Relaxed structures from a DFT study of the Ir2Si-terminated MnP-type IrSi(101) / 2.4 O atoms per nm² / Ir2Si-terminated MnP-type IrSi(101) junction

They can include metastable forms and reference structures, such as a clean host or a free molecule. Learned potentials proposed many of the starting structures, and made any amorphous part.

The stack (Ir70O2Si70), relaxed in r2SCAN under constraints:
142
Lattice="8.978 0 0 -3.537 9.0969 0 0 0 37" pbc="T T F"
Ir 0.856 2.078 6.511
Ir 5.336 2.075 6.5
Ir -0.323 5.111 6.511
Ir 4.157 5.107 6.5
Ir -1.502 8.143 6.511
Ir 2.978 8.139 6.5
Si 7.606 2.957 6.714
Si 6.427 5.989 6.714
Si 5.248 9.022 6.714
Si 3.153 1.226 7.238
Si 1.974 4.258 7.238
Si 0.795 7.29 7.238
Si 5.537 0.408 8.221
Si 4.358 3.44 8.221
Si 3.179 6.472 8.221
Si -0.095 1.709 8.745
Si -1.274 4.741 8.745
Si -2.452 7.773 8.745
Ir 6.655 2.587 8.947
Ir 5.476 5.62 8.947
Ir 4.297 8.652 8.947
Ir 2.175 2.591 8.959
Ir 0.996 5.623 8.959
Ir -0.183 8.656 8.959
Ir 0.958 0.372 10.652
Ir 5.456 0.376 10.664
Ir -0.221 3.405 10.652
Ir 4.277 3.408 10.664
Ir -1.4 6.437 10.652
Ir 3.098 6.441 10.664
Si 3.227 1.255 10.866
Si 2.048 4.287 10.866
Si 0.869 7.319 10.866
Si 6.574 2.556 11.39
Si 5.395 5.588 11.39
Si 4.216 8.62 11.39
Si -0.042 1.728 12.376
Si -1.168 4.765 12.365
Si -2.359 7.827 12.383
Si 4.467 0.023 12.928
Si 3.36 3.052 12.87
Si 2.164 6.022 12.938
Ir 2.222 0.945 13.106
Ir 6.779 0.879 13.098
Ir 1.115 3.835 13.109
Ir 5.637 3.926 13.086
Ir -0.082 6.929 13.1
Ir 4.43 6.982 13.105
Ir 4.367 1.804 14.713
Ir 3.316 4.685 14.712
Ir -1.167 4.609 14.787
Ir 2.005 7.762 14.791
Ir -2.483 7.943 14.814
Ir -0.237 1.672 14.889
Si 6.584 2.609 15.017
Si 5.621 5.658 14.959
Si 4.248 8.629 15.037
Si -0.161 6.863 15.515
Si 2.332 0.906 15.605
Si 1.233 3.844 15.566
O 1.438 2.251 16.167
Si 4.616 0.148 16.479
Si 2.29 6.005 16.468
Si 6.766 4.38 16.975
Si 7.721 1.288 17.11
Si 5.685 7.449 17.083
Ir 5.561 2.281 17.213
Ir 0.139 5.157 17.187
Ir 4.564 5.357 17.167
Ir 3.392 8.116 17.21
Ir -0.999 8.229 17.202
Ir -1.19 3.105 18.83
Ir -2.231 6.013 18.877
Ir 2.183 6.107 18.914
Ir 1.155 9.081 18.882
Ir 8.91 0.045 18.976
Si 1.094 3.91 19.02
O 2.306 2.783 19.055
Si -0.042 6.988 19.109
Si 5.551 2.208 19.584
Si 4.464 5.181 19.566
Si 3.294 8.231 19.676
Si 7.986 1.446 20.598
Si 6.89 4.408 20.645
Si 5.726 7.419 20.573
Si 2.51 2.571 20.723
Si 0.018 8.837 21.034
Si 1.221 5.657 21.104
Ir 1.32 0.584 21.335
Ir 0.251 3.437 21.309
Ir 4.628 3.527 21.304
Ir 3.551 6.513 21.346
Ir -0.98 6.676 21.33
Ir 5.837 0.59 21.359
Ir 3.458 1.331 23.034
Ir 7.935 1.424 23.048
Ir 2.282 4.376 23.028
Ir 6.815 4.398 23.031
Ir 5.656 7.335 23.035
Ir 1.139 7.42 23.011
Si 5.71 2.245 23.237
Si 4.549 5.231 23.233
Si 3.436 8.303 23.192
Si 1.274 0.493 23.735
Si 0.145 3.524 23.753
Si -1.03 6.579 23.761
Si 2.513 2.714 24.733
Si 1.334 5.747 24.733
Si 0.155 8.779 24.733
Si 7.039 0.983 25.258
Si 5.86 4.015 25.258
Si 4.681 7.048 25.258
Ir 0.33 1.865 25.471
Ir 4.81 1.862 25.46
Ir -0.849 4.898 25.471
Ir 3.631 4.894 25.46
Ir -2.028 7.93 25.471
Ir 2.452 7.926 25.46
Ir 2.432 2.683 27.176
Ir 6.912 2.679 27.165
Ir 1.253 5.715 27.176
Ir 5.733 5.711 27.165
Ir 0.074 8.747 27.176
Ir 4.554 8.744 27.165
Si 1.382 0.529 27.378
Si 0.203 3.562 27.378
Si -0.975 6.594 27.378
Si 4.729 1.83 27.903
Si 3.55 4.863 27.903
Si 2.371 7.895 27.903
Si 7.113 1.012 28.885
Si 5.934 4.044 28.885
Si 4.755 7.077 28.885
Si 1.481 2.313 29.41
Si 0.302 5.345 29.41
Si -0.877 8.378 29.41
Ir 0.431 0.159 29.612
Ir 4.93 0.163 29.624
Ir -0.747 3.192 29.612
Ir 3.751 3.195 29.624
Ir -1.926 6.224 29.612
Ir 2.572 6.228 29.624

The stack (Ir71O2Si71), relaxed in r2SCAN under constraints:
144
Lattice="8.978 0 0 -3.537 9.0969 0 0 0 37" pbc="T T F"
Ir 0.856 2.078 6.511
Ir 5.336 2.075 6.5
Ir -0.323 5.111 6.511
Ir 4.157 5.107 6.5
Ir -1.502 8.143 6.511
Ir 2.978 8.139 6.5
Si 7.606 2.957 6.714
Si 6.427 5.989 6.714
Si 5.248 9.022 6.714
Si 3.153 1.226 7.238
Si 1.974 4.258 7.238
Si 0.795 7.29 7.238
Si 5.537 0.408 8.221
Si 4.358 3.44 8.221
Si 3.179 6.472 8.221
Si -0.095 1.709 8.745
Si -1.274 4.741 8.745
Si -2.452 7.773 8.745
Ir 6.655 2.587 8.947
Ir 5.476 5.62 8.947
Ir 4.297 8.652 8.947
Ir 2.175 2.591 8.959
Ir 0.996 5.623 8.959
Ir -0.183 8.656 8.959
Ir 0.958 0.372 10.652
Ir 5.456 0.376 10.664
Ir -0.221 3.405 10.652
Ir 4.277 3.408 10.664
Ir -1.4 6.437 10.652
Ir 3.098 6.441 10.664
Si 3.227 1.255 10.866
Si 2.048 4.287 10.866
Si 0.869 7.319 10.866
Si 6.574 2.556 11.39
Si 5.395 5.588 11.39
Si 4.216 8.62 11.39
Si 0.005 1.739 12.372
Si -1.209 4.771 12.378
Si -2.389 7.802 12.358
Si 3.313 3.039 12.948
Si 2.127 6.084 12.861
Si 0.987 9.086 12.864
Ir 2.316 0.863 13.104
Ir 6.803 0.882 13.093
Ir 1.063 3.941 13.125
Ir 5.568 3.93 13.131
Ir -0.092 6.953 13.076
Ir 4.415 6.952 13.097
Ir -0.025 1.611 14.803
Ir 4.502 1.565 14.788
Ir -1.353 4.832 14.826
Ir 3.119 4.91 14.806
Ir -2.442 7.769 14.805
Ir 2.007 7.762 14.777
Si 6.746 2.596 14.998
Si 5.405 5.647 15.04
Si 4.293 8.624 14.987
Si -0.164 6.921 15.505
Si 2.262 0.769 15.569
Si 0.919 3.891 15.581
Si 3.309 3.027 16.179
Si 4.611 0.025 16.582
Si 2.139 6.141 16.59
Si 8.045 1.298 17.039
Si 6.703 4.398 17.092
Si 5.672 7.486 17.087
Ir 5.86 2.034 17.248
Ir 1.301 2.173 17.197
Ir 3.384 8.231 17.207
Ir -0.002 5.306 17.294
Ir 4.383 5.521 17.304
Ir -1.022 8.195 17.278
O 4.145 3.418 17.535
Ir -0.011 0.047 18.982
Ir -1.151 3.079 18.962
Ir 6.594 6.122 19.001
Ir 2.084 6.193 19.027
Ir 1.117 9.083 19.01
O 2.18 2.824 19.085
Si 1.04 4.079 19.202
Si -0.157 7.062 19.257
Si 5.63 2.149 19.673
Si 3.298 8.321 19.663
Si 4.359 5.284 19.795
Si 8.038 1.427 20.7
Si 6.853 4.435 20.681
Si 5.623 7.498 20.713
Si 2.465 2.536 20.786
Si 0.019 8.882 21.14
Ir 4.607 3.46 21.313
Si 1.125 5.745 21.256
Ir 1.315 0.57 21.445
Ir 0.26 3.479 21.415
Ir -1.103 6.76 21.444
Ir 5.871 0.543 21.478
Ir 3.403 6.744 21.47
Ir 3.431 1.382 23.131
Ir 2.264 4.42 23.115
Ir 6.757 4.414 23.092
Ir 1.06 7.47 23.132
Ir 7.925 1.456 23.152
Ir 5.574 7.411 23.154
Si 5.684 2.272 23.326
Si 4.507 5.281 23.28
Si 3.37 8.358 23.357
Si 1.251 0.544 23.85
Si 0.098 3.571 23.852
Si -1.1 6.62 23.864
Si 2.467 2.761 24.834
Si 1.288 5.793 24.834
Si 0.109 8.825 24.834
Si 6.992 1.03 25.359
Si 5.813 4.062 25.359
Si 4.634 7.094 25.359
Ir 0.283 1.912 25.573
Ir 4.763 1.908 25.561
Ir -0.895 4.944 25.573
Ir 3.584 4.941 25.561
Ir -2.074 7.977 25.573
Ir 2.405 7.973 25.561
Ir 2.385 2.729 27.277
Ir 6.865 2.726 27.266
Ir 1.206 5.762 27.277
Ir 5.686 5.758 27.266
Ir 0.027 8.794 27.277
Ir 4.507 8.79 27.266
Si 1.336 0.576 27.479
Si 0.157 3.608 27.479
Si -1.022 6.64 27.479
Si 4.682 1.877 28.004
Si 3.503 4.909 28.004
Si 2.324 7.941 28.004
Si 7.066 1.058 28.987
Si 5.887 4.091 28.987
Si 4.708 7.123 28.987
Si 1.434 2.359 29.511
Si 0.255 5.392 29.511
Si -0.924 8.424 29.511
Ir 0.385 0.206 29.713
Ir 4.883 0.21 29.725
Ir -0.794 3.238 29.713
Ir 3.704 3.242 29.725
Ir -1.973 6.271 29.713
Ir 2.525 6.274 29.725

The stack (Ir70O2Si70), relaxed in r2SCAN under constraints:
142
Lattice="8.978 0 0 -3.537 9.0969 0 0 0 37" pbc="T T F"
Ir 0.856 2.078 6.511
Ir 5.336 2.075 6.5
Ir -0.323 5.111 6.511
Ir 4.157 5.107 6.5
Ir -1.502 8.143 6.511
Ir 2.978 8.139 6.5
Si 7.606 2.957 6.714
Si 6.427 5.989 6.714
Si 5.248 9.022 6.714
Si 3.153 1.226 7.238
Si 1.974 4.258 7.238
Si 0.795 7.29 7.238
Si 5.537 0.408 8.221
Si 4.358 3.44 8.221
Si 3.179 6.472 8.221
Si -0.095 1.709 8.745
Si -1.274 4.741 8.745
Si -2.452 7.773 8.745
Ir 6.655 2.587 8.947
Ir 5.476 5.62 8.947
Ir 4.297 8.652 8.947
Ir 2.175 2.591 8.959
Ir 0.996 5.623 8.959
Ir -0.183 8.656 8.959
Ir 0.958 0.372 10.652
Ir 5.456 0.376 10.664
Ir -0.221 3.405 10.652
Ir 4.277 3.408 10.664
Ir -1.4 6.437 10.652
Ir 3.098 6.441 10.664
Si 3.227 1.255 10.866
Si 2.048 4.287 10.866
Si 0.869 7.319 10.866
Si 6.574 2.556 11.39
Si 5.395 5.588 11.39
Si 4.216 8.62 11.39
Si -0.037 1.728 12.364
Si -1.175 4.773 12.372
Si -2.367 7.815 12.378
Si 4.488 0.02 12.927
Si 3.36 3.044 12.891
Si 2.151 6.042 12.926
Ir 2.24 0.926 13.093
Ir 6.791 0.877 13.098
Ir 1.099 3.846 13.095
Ir 5.637 3.915 13.091
Ir -0.09 6.953 13.114
Ir 4.428 6.994 13.1
Ir 4.408 1.762 14.708
Ir 3.287 4.726 14.681
Ir -1.208 4.648 14.805
Ir 2.03 7.739 14.795
Ir -2.481 7.912 14.813
Ir -0.209 1.67 14.873
Si 6.618 2.609 15.024
Si 5.577 5.665 14.978
Si 4.25 8.636 15.063
Si 2.339 0.941 15.546
Si 1.22 3.89 15.533
Si -0.152 6.909 15.567
O 1.454 2.295 16.084
Si 4.595 0.084 16.491
Si 2.313 6.024 16.507
Si 6.733 4.325 17.023
Si 7.897 1.326 17.143
Ir 4.639 5.445 17.12
Si 5.631 7.493 17.06
Ir 5.706 2.123 17.228
Ir 0.137 5.139 17.179
Ir -1.12 8.388 17.219
Ir 3.303 8.23 17.277
O 2.257 2.635 18.718
Ir 4.498 0.036 18.939
Ir -1.18 3.121 18.902
Ir -2.206 6.015 18.879
Ir 2.14 6.109 18.938
Ir -3.487 9.084 18.914
Si 2.287 0.987 19.036
Si 1.169 3.871 19.016
Si -0.036 6.941 19.079
Si 5.538 2.214 19.625
Si 3.297 8.182 19.722
Si 7.987 1.379 20.573
Si 6.735 4.433 20.642
Si 5.71 7.314 20.573
Si 1.343 5.629 21.099
Si -0.002 8.688 21.113
Ir 1.367 0.609 21.304
Ir 0.206 3.546 21.319
Ir -0.889 6.444 21.34
Ir 5.818 0.576 21.36
Si 2.436 2.682 21.366
Ir 3.601 6.451 21.374
Ir 4.649 3.472 21.473
Ir 7.99 1.306 23.044
Ir 1.159 7.365 23.031
Ir 5.701 7.381 23.026
Ir 3.515 1.225 23.072
Ir 2.311 4.426 23.056
Ir 6.831 4.371 23.065
Si 3.428 8.231 23.161
Si 5.778 2.205 23.251
Si 4.605 5.244 23.257
Si 1.307 0.456 23.761
Si 0.141 3.489 23.776
Si -1.019 6.523 23.776
Si 2.538 2.674 24.758
Si 1.359 5.707 24.758
Si 0.18 8.739 24.758
Si 7.063 0.943 25.282
Si 5.884 3.975 25.282
Si 4.705 7.008 25.282
Ir 0.355 1.826 25.496
Ir 4.834 1.822 25.484
Ir -0.824 4.858 25.496
Ir 3.655 4.854 25.484
Ir -2.003 7.89 25.496
Ir 2.476 7.886 25.484
Ir 2.456 2.643 27.201
Ir 6.936 2.639 27.189
Ir 1.278 5.675 27.201
Ir 5.757 5.671 27.189
Ir 0.099 8.707 27.201
Ir 4.578 8.704 27.189
Si 1.407 0.489 27.403
Si 0.228 3.522 27.403
Si -0.951 6.554 27.403
Si 4.753 1.79 27.927
Si 3.574 4.823 27.927
Si 2.395 7.855 27.927
Si 7.137 0.972 28.91
Si 5.958 4.004 28.91
Si 4.779 7.037 28.91
Si 1.506 2.273 29.435
Si 0.327 5.305 29.435
Si -0.852 8.338 29.435
Ir 0.456 0.12 29.637
Ir 4.954 0.123 29.648
Ir -0.723 3.152 29.637
Ir 3.775 3.156 29.648
Ir -1.902 6.184 29.637
Ir 2.596 6.188 29.648

The stack (Ir71O2Si71), relaxed in r2SCAN under constraints:
144
Lattice="8.978 0 0 -3.537 9.0969 0 0 0 37" pbc="T T F"
Ir 0.856 2.078 6.511
Ir 5.336 2.075 6.5
Ir -0.323 5.111 6.511
Ir 4.157 5.107 6.5
Ir -1.502 8.143 6.511
Ir 2.978 8.139 6.5
Si 7.606 2.957 6.714
Si 6.427 5.989 6.714
Si 5.248 9.022 6.714
Si 3.153 1.226 7.238
Si 1.974 4.258 7.238
Si 0.795 7.29 7.238
Si 5.537 0.408 8.221
Si 4.358 3.44 8.221
Si 3.179 6.472 8.221
Si -0.095 1.709 8.745
Si -1.274 4.741 8.745
Si -2.452 7.773 8.745
Ir 6.655 2.587 8.947
Ir 5.476 5.62 8.947
Ir 4.297 8.652 8.947
Ir 2.175 2.591 8.959
Ir 0.996 5.623 8.959
Ir -0.183 8.656 8.959
Ir 0.958 0.372 10.652
Ir 5.456 0.376 10.664
Ir -0.221 3.405 10.652
Ir 4.277 3.408 10.664
Ir -1.4 6.437 10.652
Ir 3.098 6.441 10.664
Si 3.227 1.255 10.866
Si 2.048 4.287 10.866
Si 0.869 7.319 10.866
Si 6.574 2.556 11.39
Si 5.395 5.588 11.39
Si 4.216 8.62 11.39
Si -0.019 1.73 12.387
Si -1.2 4.773 12.362
Si -2.375 7.808 12.37
Si 4.505 0.015 12.905
Si 3.328 3.041 12.903
Si 2.144 6.056 12.882
Ir 2.263 0.904 13.116
Ir 6.799 0.873 13.098
Ir 1.078 3.889 13.112
Ir 5.595 3.94 13.099
Ir -0.066 6.952 13.073
Ir 4.42 6.955 13.097
Ir 4.415 1.724 14.763
Ir -1.303 4.83 14.8
Ir 3.178 4.763 14.78
Ir 2.047 7.746 14.775
Ir -2.433 7.75 14.809
Ir -0.112 1.643 14.859
Si 6.684 2.629 14.996
Si 5.429 5.634 15.012
Si 4.314 8.605 15.036
Si -0.117 6.92 15.486
Si 2.24 0.822 15.592
Si 0.979 3.869 15.555
Si 4.669 0.088 16.492
Si 3.405 3.075 16.486
Si 2.202 6.081 16.528
Si 6.72 4.443 17.011
Si 7.836 1.314 17.058
Si 5.673 7.46 17.133
Ir 1.283 2.218 17.208
Ir 5.599 2.364 17.24
Ir 3.405 8.141 17.236
Ir -0.997 8.166 17.223
Ir 0.038 5.279 17.259
Ir 4.435 5.284 17.273
Ir 7.754 3.125 18.893
Ir -2.343 6.036 18.948
Ir 1.156 9.043 18.873
Ir 8.856 0.164 19.024
Ir 2.126 6.194 18.974
O 2.124 2.899 19.073
Si 0.976 4.121 19.227
Si -0.12 6.997 19.181
Si 5.557 2.205 19.612
Si 4.367 5.222 19.723
Si 3.292 8.309 19.686
O 2.936 0.743 19.946
Si 2.603 2.333 20.619
Si 5.667 7.513 20.64
Si 7.897 1.524 20.696
Si 6.78 4.408 20.698
Si 1.211 5.733 21.22
Ir 4.56 3.449 21.328
Si -0.03 8.831 21.252
Ir 5.793 0.558 21.421
Ir 0.106 3.58 21.401
Ir -1.016 6.667 21.378
Ir 3.448 6.676 21.427
Ir 1.041 0.74 21.522
Ir 3.325 1.381 23.108
Ir 7.804 1.535 23.144
Ir 6.691 4.433 23.106
Ir 2.186 4.459 23.118
Ir 5.612 7.345 23.1
Ir 1.048 7.463 23.128
Si 5.582 2.28 23.332
Si 4.444 5.273 23.29
Si 3.385 8.37 23.303
Si -1.124 6.623 23.845
Si 1.143 0.534 23.863
Si 0.05 3.591 23.851
Si 2.409 2.77 24.825
Si 1.231 5.803 24.825
Si 0.052 8.835 24.825
Si 6.935 1.039 25.35
Si 5.756 4.071 25.35
Si 4.577 7.104 25.35
Ir 0.226 1.921 25.563
Ir 4.706 1.918 25.552
Ir -0.953 4.954 25.563
Ir 3.527 4.95 25.552
Ir -2.132 7.986 25.563
Ir 2.348 7.982 25.552
Ir 2.328 2.739 27.268
Ir 6.808 2.735 27.257
Ir 1.149 5.771 27.268
Ir 5.629 5.767 27.257
Ir -0.03 8.803 27.268
Ir 4.45 8.8 27.257
Si 1.279 0.585 27.47
Si 0.1 3.618 27.47
Si -1.079 6.65 27.47
Si 4.625 1.886 27.995
Si 3.446 4.919 27.995
Si 2.267 7.951 27.995
Si 7.009 1.068 28.977
Si 5.83 4.1 28.977
Si 4.651 7.133 28.977
Si 1.377 2.369 29.502
Si 0.198 5.401 29.502
Si -0.981 8.434 29.502
Ir 0.328 0.215 29.704
Ir 4.826 0.219 29.716
Ir -0.851 3.248 29.704
Ir 3.647 3.251 29.716
Ir -2.03 6.28 29.704
Ir 2.468 6.284 29.716

The stack (Ir72O2Si72), relaxed in r2SCAN under constraints:
146
Lattice="8.978 0 0 -3.537 9.0969 0 0 0 37" pbc="T T F"
Ir 0.856 2.078 6.511
Ir 5.336 2.075 6.5
Ir -0.323 5.111 6.511
Ir 4.157 5.107 6.5
Ir -1.502 8.143 6.511
Ir 2.978 8.139 6.5
Si 7.606 2.957 6.714
Si 6.427 5.989 6.714
Si 5.248 9.022 6.714
Si 3.153 1.226 7.238
Si 1.974 4.258 7.238
Si 0.795 7.29 7.238
Si 5.537 0.408 8.221
Si 4.358 3.44 8.221
Si 3.179 6.472 8.221
Si -0.095 1.709 8.745
Si -1.274 4.741 8.745
Si -2.452 7.773 8.745
Ir 6.655 2.587 8.947
Ir 5.476 5.62 8.947
Ir 4.297 8.652 8.947
Ir 2.175 2.591 8.959
Ir 0.996 5.623 8.959
Ir -0.183 8.656 8.959
Ir 0.958 0.372 10.652
Ir 5.456 0.376 10.664
Ir -0.221 3.405 10.652
Ir 4.277 3.408 10.664
Ir -1.4 6.437 10.652
Ir 3.098 6.441 10.664
Si 3.227 1.255 10.866
Si 2.048 4.287 10.866
Si 0.869 7.319 10.866
Si 6.574 2.556 11.39
Si 5.395 5.588 11.39
Si 4.216 8.62 11.39
Si -0.006 1.74 12.361
Si -1.212 4.766 12.386
Si -2.399 7.797 12.358
Si 3.312 3.041 12.947
Si 2.13 6.08 12.884
Si 0.995 9.093 12.862
Ir 2.323 0.854 13.074
Ir 6.795 0.881 13.093
Ir 1.075 3.942 13.11
Ir 5.571 3.922 13.127
Ir -0.098 6.963 13.078
Ir 4.406 6.957 13.109
Ir -0.033 1.639 14.778
Ir 4.482 1.584 14.797
Ir -1.344 4.749 14.846
Ir 3.12 4.851 14.843
Ir -2.469 7.801 14.814
Ir 1.993 7.789 14.805
Si 6.73 2.564 15.036
Si 5.422 5.638 15.027
Si 4.263 8.642 15.016
Si 2.287 0.8 15.465
Si 0.961 3.874 15.544
Si -0.215 6.98 15.469
Si 3.538 3.08 16.402
Si 4.621 0.043 16.606
Si 2.111 6.161 16.57
Si 8.046 1.26 17.04
Si 6.575 4.399 17.098
Si 5.58 7.443 17.082
Ir 1.353 1.965 17.211
Ir 5.907 2.115 17.241
Ir 4.347 5.416 17.299
Ir -0.139 5.566 17.304
Ir -1.131 8.285 17.303
Ir 3.338 8.272 17.286
O 0.328 3.694 18.219
Ir 3.609 2.794 18.756
Ir 8.966 0.021 19.031
Si 1.73 4.051 19.036
Ir 6.484 6.073 19.025
Ir 1.996 6.31 19.047
Ir 4.5 0.009 19.063
Si 2.25 0.891 19.278
Ir 7.499 3.096 19.322
Si -0.265 6.99 19.299
Si 4.234 5.22 19.711
Si 3.265 8.331 19.764
Si 5.536 2.177 20
O 1.231 3.314 20.43
Si 8.006 1.398 20.837
Si 5.526 7.439 20.784
Si 6.543 4.508 20.859
Si -0.002 8.756 21.313
Si 1.071 5.851 21.355
Ir 1.316 0.428 21.539
Ir 4.365 3.697 21.549
Ir -1.194 6.646 21.531
Ir 3.347 6.64 21.527
Ir 5.805 0.402 21.576
Si 2.235 2.641 21.591
Ir -0.276 3.884 21.698
Ir 7.909 1.25 23.245
Ir 3.403 1.304 23.257
Ir 2.04 4.457 23.277
Ir 6.504 4.557 23.292
Ir 0.929 7.447 23.273
Ir 5.434 7.436 23.277
Si 5.667 2.275 23.415
Si 4.292 5.312 23.486
Si 3.205 8.277 23.505
Si 1.156 0.526 23.998
Si -0.16 3.556 24.013
Si -1.243 6.611 24.019
Si 2.312 2.75 24.99
Si 1.133 5.782 24.99
Si -0.046 8.815 24.99
Si 6.837 1.019 25.514
Si 5.658 4.051 25.514
Si 4.479 7.083 25.514
Ir 0.128 1.901 25.728
Ir 4.608 1.898 25.716
Ir -1.05 4.933 25.728
Ir 3.429 4.93 25.716
Ir -2.229 7.966 25.728
Ir 2.25 7.962 25.716
Ir 2.23 2.718 27.433
Ir 6.71 2.715 27.421
Ir 5.531 5.747 27.421
Ir 1.051 5.751 27.433
Ir -0.128 8.783 27.433
Ir 4.352 8.779 27.421
Si 1.181 0.565 27.635
Si 0.002 3.597 27.635
Si -1.177 6.63 27.635
Si 4.527 1.866 28.159
Si 3.348 4.898 28.159
Si 2.169 7.931 28.159
Si 6.911 1.048 29.142
Si 5.732 4.08 29.142
Si 4.553 7.112 29.142
Si 1.279 2.349 29.667
Si 0.1 5.381 29.667
Si -1.079 8.413 29.667
Ir 0.23 0.195 29.869
Ir 4.728 0.199 29.88
Ir -0.949 3.227 29.869
Ir 3.549 3.231 29.88
Ir -2.128 6.26 29.869
Ir 2.37 6.263 29.88

The stack (Ir71O2Si71), relaxed in r2SCAN under constraints:
144
Lattice="8.978 0 0 -3.537 9.0969 0 0 0 37" pbc="T T F"
Ir 0.856 2.078 6.511
Ir 5.336 2.075 6.5
Ir -0.323 5.111 6.511
Ir 4.157 5.107 6.5
Ir -1.502 8.143 6.511
Ir 2.978 8.139 6.5
Si 7.606 2.957 6.714
Si 6.427 5.989 6.714
Si 5.248 9.022 6.714
Si 3.153 1.226 7.238
Si 1.974 4.258 7.238
Si 0.795 7.29 7.238
Si 5.537 0.408 8.221
Si 4.358 3.44 8.221
Si 3.179 6.472 8.221
Si -0.095 1.709 8.745
Si -1.274 4.741 8.745
Si -2.452 7.773 8.745
Ir 6.655 2.587 8.947
Ir 5.476 5.62 8.947
Ir 4.297 8.652 8.947
Ir 2.175 2.591 8.959
Ir 0.996 5.623 8.959
Ir -0.183 8.656 8.959
Ir 0.958 0.372 10.652
Ir 5.456 0.376 10.664
Ir -0.221 3.405 10.652
Ir 4.277 3.408 10.664
Ir -1.4 6.437 10.652
Ir 3.098 6.441 10.664
Si 3.227 1.255 10.866
Si 2.048 4.287 10.866
Si 0.869 7.319 10.866
Si 6.574 2.556 11.39
Si 5.395 5.588 11.39
Si 4.216 8.62 11.39
Si -2.377 7.808 12.349
Si -0.025 1.734 12.372
Si -1.196 4.765 12.371
Si 3.342 3.059 12.919
Si 2.13 6.075 12.872
Si 0.957 9.077 12.894
Ir 2.309 0.928 13.091
Ir 6.76 0.887 13.104
Ir 1.1 3.903 13.094
Ir 5.596 3.901 13.112
Ir -0.099 6.925 13.108
Ir 4.419 6.964 13.096
Ir -0.104 1.666 14.813
Ir -1.28 4.659 14.805
Ir 3.168 4.864 14.784
Ir 2.011 7.714 14.802
Ir -2.439 7.892 14.763
Ir 4.442 1.623 14.853
Si 5.53 5.678 14.967
Si 4.253 8.64 15.008
Si 6.666 2.548 15.057
Si 2.215 0.85 15.516
Si 0.994 3.894 15.535
Si -0.204 6.876 15.577
Si 3.314 3.089 16.285
Si 2.219 6.079 16.593
Si 1.066 9.071 16.566
Si 5.641 7.521 16.974
Si 8.006 1.295 17.133
Si 6.713 4.314 17.09
Ir 4.653 5.524 17.122
Ir 1.234 2.197 17.192
Ir 5.831 1.974 17.319
Ir 0.054 5.205 17.258
Ir 3.312 8.257 17.268
Ir -1.11 8.372 17.261
O 3.96 3.438 17.819
Ir -2.29 6.102 18.917
Ir 2.234 6.03 19.011
Ir -3.427 8.932 18.953
Ir 1.022 8.967 19.023
O 2.151 2.455 19.077
Ir 7.629 3.145 19.136
Si -0.04 6.784 19.161
Si 2.358 0.746 19.285
Si 3.16 3.857 19.289
Si 3.362 8.105 19.706
Si 5.616 2.066 19.842
Si 8.11 1.35 20.647
Si 6.557 4.489 20.682
Si 5.646 7.245 20.721
Si 1.257 5.536 21.127
Si 0.117 8.581 21.225
Ir 4.359 3.581 21.298
Ir 1.419 0.278 21.446
Ir -0.992 6.433 21.435
Ir 5.927 0.327 21.452
Ir 3.496 6.472 21.498
Si 2.075 2.549 21.583
Ir -0.075 3.644 21.551
Ir 3.497 1.186 23.122
Ir 8.006 1.157 23.13
Ir 6.59 4.38 23.127
Ir 2.179 4.358 23.158
Ir 1.066 7.302 23.157
Ir 5.603 7.284 23.173
Si 5.756 2.134 23.284
Si 3.351 8.14 23.344
Si 4.424 5.173 23.363
Si 1.264 0.377 23.89
Si -0.018 3.413 23.894
Si -1.096 6.459 23.89
Si 2.447 2.609 24.862
Si 1.268 5.641 24.862
Si 0.089 8.674 24.862
Si 6.972 0.878 25.387
Si 5.793 3.91 25.387
Si 4.614 6.942 25.387
Ir 0.264 1.76 25.6
Ir 4.743 1.756 25.589
Ir -0.915 4.792 25.6
Ir 3.564 4.789 25.589
Ir -2.094 7.825 25.6
Ir 2.385 7.821 25.589
Ir 2.366 2.577 27.305
Ir 6.845 2.574 27.294
Ir 1.187 5.61 27.305
Ir 5.666 5.606 27.294
Ir 0.008 8.642 27.305
Ir 4.487 8.638 27.294
Si 1.316 0.424 27.507
Si 0.137 3.456 27.507
Si -1.042 6.488 27.507
Si 4.662 1.725 28.032
Si 3.483 4.757 28.032
Si 2.304 7.789 28.032
Si 7.047 0.907 29.014
Si 5.868 3.939 29.014
Si 4.689 6.971 29.014
Si 1.415 2.208 29.539
Si 0.236 5.24 29.539
Si -0.943 8.272 29.539
Ir 0.365 0.054 29.741
Ir -0.814 3.086 29.741
Ir -1.993 6.119 29.741
Ir 4.863 0.058 29.753
Ir 3.684 3.09 29.753
Ir 2.505 6.122 29.753
